Relaxed crystal structures

CaNb3C4 (R-3m), relaxed in r2SCAN:
{"group": "R-3m", "cell": {"a": 3.215, "c": 32.821}, "sites": [["Ca", "3a", 0, 0, 0], ["Nb", "3b", 0, 0, 0.5], ["Nb", "6c", 0, 0, 0.2469], ["C", "6c", 0, 0, 0.128], ["C", "6c", 0, 0, 0.3858]]}

ThNbC2 (Pnma), relaxed in r2SCAN:
{"group": "Pnma", "cell": {"a": 5.999, "b": 3.534, "c": 11.385}, "sites": [["Th", "4c", 0.0823, 0.25, 0.1413], ["Nb", "4c", 0.4151, 0.25, 0.8938], ["C", "4c", 0.1651, 0.25, 0.7531], ["C", "4c", 0.7165, 0.25, 0.0169]]}

LaNbC2 (Pnma), relaxed in r2SCAN:
{"group": "Pnma", "cell": {"a": 5.968, "b": 3.81, "c": 11.109}, "sites": [["La", "4c", 0.0828, 0.25, 0.143], ["Nb", "4c", 0.42, 0.25, 0.893], ["C", "4c", 0.146, 0.25, 0.7481], ["C", "4c", 0.6859, 0.25, 0.0384]]}

YNbC2 (Pnma), relaxed in r2SCAN:
{"group": "Pnma", "cell": {"a": 5.753, "b": 3.503, "c": 11.084}, "sites": [["Y", "4c", 0.0861, 0.25, 0.14], ["Nb", "4c", 0.4037, 0.25, 0.893], ["C", "4c", 0.1478, 0.25, 0.7523], ["C", "4c", 0.7216, 0.25, 0.0177]]}

Th2Nb2C3 (C2/m), relaxed in r2SCAN:
{"group": "C2/m", "cell": {"a": 11.961, "b": 3.547, "c": 5.942, "beta": 107.58}, "sites": [["Th", "4i", 0.386, 0, 0.1776], ["Nb", "4i", 0.1519, 0, 0.3699], ["C", "4i", 0.2677, 0, 0.7365], ["C", "2c", 0, 0, 0.5]]}

SrNb4C4 (I4/m), relaxed in r2SCAN:
{"group": "I4/m", "cell": {"a": 8.658, "c": 3.463}, "sites": [["Sr", "2a", 0, 0, 0], ["Nb", "8h", 0.1738, 0.3719, 0], ["C", "8h", 0.3941, 0.2601, 0]]}

AcNb4C4 (I4/m), relaxed in r2SCAN:
{"group": "I4/m", "cell": {"a": 8.734, "c": 3.475}, "sites": [["Ac", "2a", 0, 0, 0], ["Nb", "8h", 0.1746, 0.3729, 0], ["C", "8h", 0.3955, 0.2607, 0]]}

LaNb4C4 (I4/m), relaxed in r2SCAN:
{"group": "I4/m", "cell": {"a": 8.684, "c": 3.416}, "sites": [["La", "2a", 0, 0, 0], ["Nb", "8h", 0.1749, 0.3731, 0], ["C", "8h", 0.396, 0.2651, 0]]}

LaNb2C3 (Immm), relaxed in r2SCAN:
{"group": "Immm", "cell": {"a": 4.389, "b": 3.596, "c": 11.064}, "sites": [["La", "2a", 0, 0, 0], ["Nb", "4i", 0, 0, 0.3091], ["C", "2c", 0.5, 0.5, 0], ["C", "4j", 0.5, 0, 0.298]]}

La2Nb2C3 (P21/m), relaxed in r2SCAN:
{"group": "P2_1/m", "cell": {"a": 8.771, "b": 3.526, "c": 8.421, "beta": 90.3}, "sites": [["La", "2e", 0.1616, 0.25, 0.8346], ["La", "2e", 0.5981, 0.25, 0.8349], ["Nb", "2e", 0.3777, 0.75, 0.575], ["Nb", "2e", 0.8731, 0.75, 0.5575], ["C", "2e", 0.1219, 0.75, 0.5872], ["C", "2e", 0.6282, 0.75, 0.5798], ["C", "2e", 0.3772, 0.75, 0.8364]]}

ThNb2C3 (Immm), relaxed in PBEsol:
{"group": "Immm", "cell": {"a": 4.335, "b": 3.404, "c": 11.139}, "sites": [["Th", "2a", 0, 0, 0], ["Nb", "4i", 0, 0, 0.3094], ["C", "2c", 0.5, 0.5, 0], ["C", "4j", 0.5, 0, 0.311]]}

La3Nb4C5 (Immm), relaxed in r2SCAN:
{"group": "Immm", "cell": {"a": 4.383, "b": 3.468, "c": 28.374}, "sites": [["La", "2a", 0, 0, 0], ["La", "4i", 0, 0, 0.3051], ["Nb", "4i", 0, 0, 0.1204], ["Nb", "4i", 0, 0, 0.4248], ["C", "2c", 0.5, 0.5, 0], ["C", "4j", 0.5, 0, 0.1266], ["C", "4j", 0.5, 0, 0.4219]]}

ThNbC2 (Pnma), relaxed in PBEsol:
{"group": "Pnma", "cell": {"a": 5.955, "b": 3.492, "c": 11.274}, "sites": [["Th", "4c", 0.0823, 0.25, 0.1404], ["Nb", "4c", 0.4161, 0.25, 0.894], ["C", "4c", 0.1667, 0.25, 0.7524], ["C", "4c", 0.7183, 0.25, 0.0159]]}

La3Nb4C7 (Immm), relaxed in r2SCAN:
{"group": "Immm", "cell": {"a": 4.339, "b": 3.712, "c": 27.131}, "sites": [["La", "2a", 0, 0, 0], ["La", "4i", 0, 0, 0.2979], ["Nb", "4i", 0, 0, 0.125], ["Nb", "4i", 0, 0, 0.4228], ["C", "2c", 0.5, 0.5, 0], ["C", "4i", 0, 0, 0.1999], ["C", "4j", 0.5, 0, 0.1176], ["C", "4j", 0.5, 0, 0.4167]]}

La3Nb4C7 (Immm), no spin, relaxed in r2SCAN:
{"group": "Immm", "cell": {"a": 4.339, "b": 3.712, "c": 27.131}, "sites": [["La", "2a", 0, 0, 0], ["La", "4i", 0, 0, 0.2979], ["Nb", "4i", 0, 0, 0.125], ["Nb", "4i", 0, 0, 0.4228], ["C", "2c", 0.5, 0.5, 0], ["C", "4i", 0, 0, 0.2], ["C", "4j", 0.5, 0, 0.1176], ["C", "4j", 0.5, 0, 0.4167]]}

La2Nb3C5 (Pmmn), relaxed in r2SCAN:
{"group": "Pmmn", "origin": 2, "cell": {"a": 4.356, "b": 3.67, "c": 19.114}, "sites": [["La", "2a", 0.25, 0.25, 0.8556], ["La", "2a", 0.25, 0.25, 0.4318], ["Nb", "2a", 0.25, 0.25, 0.0338], ["Nb", "2a", 0.25, 0.25, 0.2538], ["Nb", "2a", 0.25, 0.25, 0.678], ["C", "2a", 0.25, 0.25, 0.1435], ["C", "2a", 0.25, 0.25, 0.5715], ["C", "2b", 0.25, 0.75, 0.9735], ["C", "2b", 0.25, 0.75, 0.7385], ["C", "2b", 0.25, 0.75, 0.3124]]}
